Relaxed crystal structures

Pb2HgCrO6 (P-1), relaxed in PBE:
{"group": "P-1", "cell": {"a": 6.57, "b": 7.359, "c": 8.19, "alpha": 93.05, "beta": 94.56, "gamma": 108.21}, "sites": [["Pb", "2i", 0.1596, 0.2298, 0.4014], ["Pb", "2i", 0.2259, 0.2513, 0.8556], ["Hg", "2i", 0.3261, 0.8056, 0.363], ["Cr", "2i", 0.3165, 0.7439, 0.8396], ["O", "2i", 0.0607, 0.8881, 0.372], ["O", "2i", 0.1829, 0.9034, 0.8521], ["O", "2i", 0.161, 0.5543, 0.7214], ["O", "2i", 0.3701, 0.6729, 0.0219], ["O", "2i", 0.4041, 0.2659, 0.6306], ["O", "2i", 0.4541, 0.1635, 0.2416]]}

K2Pb2Si2O7 (P-3), relaxed in PBE:
{"group": "P-3", "cell": {"a": 5.735, "c": 7.851}, "sites": [["K", "2d", "1/3", "2/3", 0.5799], ["Pb", "2d", "1/3", "2/3", 0.1103], ["Si", "2c", 0, 0, 0.214], ["O", "1a", 0, 0, 0], ["O", "6g", 0.1167, 0.3106, 0.2801]]}

PbBeSiO4 (Cc), relaxed in PBE:
{"group": "Cc", "cell": {"a": 4.883, "b": 8.741, "c": 8.37, "beta": 89.45}, "sites": [["Pb", "4a", 0.02, 0.9899, 0.25], ["Si", "4a", 0.9928, 0.3353, 0.017], ["Be", "4a", 0.9935, 0.3246, 0.4026], ["O", "4a", 0.3848, 0.0045, -0.043], ["O", "4a", 0.8229, 0.2012, 0.9202], ["O", "4a", 0.8231, 0.1853, 0.4888], ["O", "4a", 0.9159, 0.3223, 0.2083]]}

PbBeSiO4 (P1), relaxed in PBE:
{"group": "P1", "cell": {"a": 4.916, "b": 5.069, "c": 5.143, "alpha": 61.69, "beta": 60.49, "gamma": 60.44}, "sites": [["Pb", "1a", 0.01, 0.02, 0], ["Be", "1a", 0.2361, 0.2796, 0.2424], ["Si", "1a", 0.4888, 0.5274, 0.4888], ["O", "1a", 0.2691, 0.9038, 0.3621], ["O", "1a", 0.5068, 0.3249, 0.3013], ["O", "1a", 0.8668, 0.4946, 0.4162], ["O", "1a", 0.3045, 0.3858, 0.8654]]}

PbMgSiO4 (Cc), relaxed in PBE:
{"group": "Cc", "cell": {"a": 5.231, "b": 9.404, "c": 8.589, "beta": 90.33}, "sites": [["Pb", "4a", 0.02, 0.9669, 0.265], ["Si", "4a", 0.9787, 0.33, 0.0662], ["Mg", "4a", 0.9875, 0.3242, 0.4617], ["O", "4a", 0.3683, 0.9839, 0.0062], ["O", "4a", 0.8616, 0.1983, 0.9601], ["O", "4a", 0.7931, 0.1776, 0.573], ["O", "4a", 0.8619, 0.3107, 0.2448]]}

Pb2ScTaO6 (R3), relaxed in PBE:
{"group": "R3", "cell": {"a": 5.801, "c": 14.341}, "sites": [["Pb", "3a", 0, 0, 0.279], ["Pb", "3a", 0, 0, 0.783], ["Ta", "3a", 0, 0, 0.0122], ["Sc", "3a", 0, 0, 0.5143], ["O", "9b", 0.2003, 0.332, 0.082], ["O", "9b", 0.8033, 0.6864, 0.9192]]}

PbMgSiO4 (P1), relaxed in PBE:
{"group": "P1", "cell": {"a": 5.292, "b": 5.498, "c": 5.653, "alpha": 58.73, "beta": 57.05, "gamma": 58.9}, "sites": [["Pb", "1a", 0, 0.02, 0.005], ["Mg", "1a", 0.2125, 0.2757, 0.2192], ["Si", "1a", 0.4589, 0.5215, 0.4531], ["O", "1a", 0.2198, 0.8669, 0.34], ["O", "1a", 0.5225, 0.3245, 0.2667], ["O", "1a", 0.7923, 0.5377, 0.3866], ["O", "1a", 0.2811, 0.3613, 0.8112]]}
